Relaxed crystal structures

Zr4O (R-3), relaxed in PBEsol:
{"group": "R-3", "cell": {"a": 5.58, "c": 30.853}, "sites": [["Zr", "18f", 0.0007, 0.3309, 0.2076], ["Zr", "18f", 0.0016, 0.3419, 0.3748], ["O", "3a", 0, 0, 0], ["O", "6c", 0, 0, 0.2499]]}

HfZr3O (R-3), relaxed in r2SCAN:
{"group": "R-3", "cell": {"a": 5.628, "c": 62.003}, "sites": [["Hf", "18f", 0.3328, 0.3358, 0.0199], ["Zr", "18f", 0.0008, 0.3414, 0.0619], ["Zr", "18f", 0.3317, 0.3241, 0.1036], ["Zr", "18f", 0.0011, 0.3304, 0.1461], ["O", "6c", 0, 0, 0.3737], ["O", "6c", 0, 0, 0.2506], ["O", "6c", 0, 0, 0.1247]]}

Zr8C4O3 (R-3m), relaxed in LDA:
{"group": "R-3m", "cell": {"a": 6.497, "c": 15.846}, "sites": [["Zr", "6c", 0, 0, 0.2441], ["Zr", "18h", 0.4978, 0.5022, 0.2463], ["C", "3b", 0, 0, 0.5], ["C", "9d", 0.5, 0, 0.5], ["O", "9e", 0.5, 0, 0]]}
